Relaxed crystal structures

HfVIr (Cmcm), relaxed in r2SCAN:
{"group": "Cmcm", "cell": {"a": 4.898, "b": 9.127, "c": 8.647}, "sites": [["Hf", "8f", 0, 0.3358, 0.0634], ["V", "8g", 0.2507, 0.0765, 0.25], ["Ir", "4a", 0, 0, 0], ["Ir", "4c", 0, 0.8154, 0.25]]}
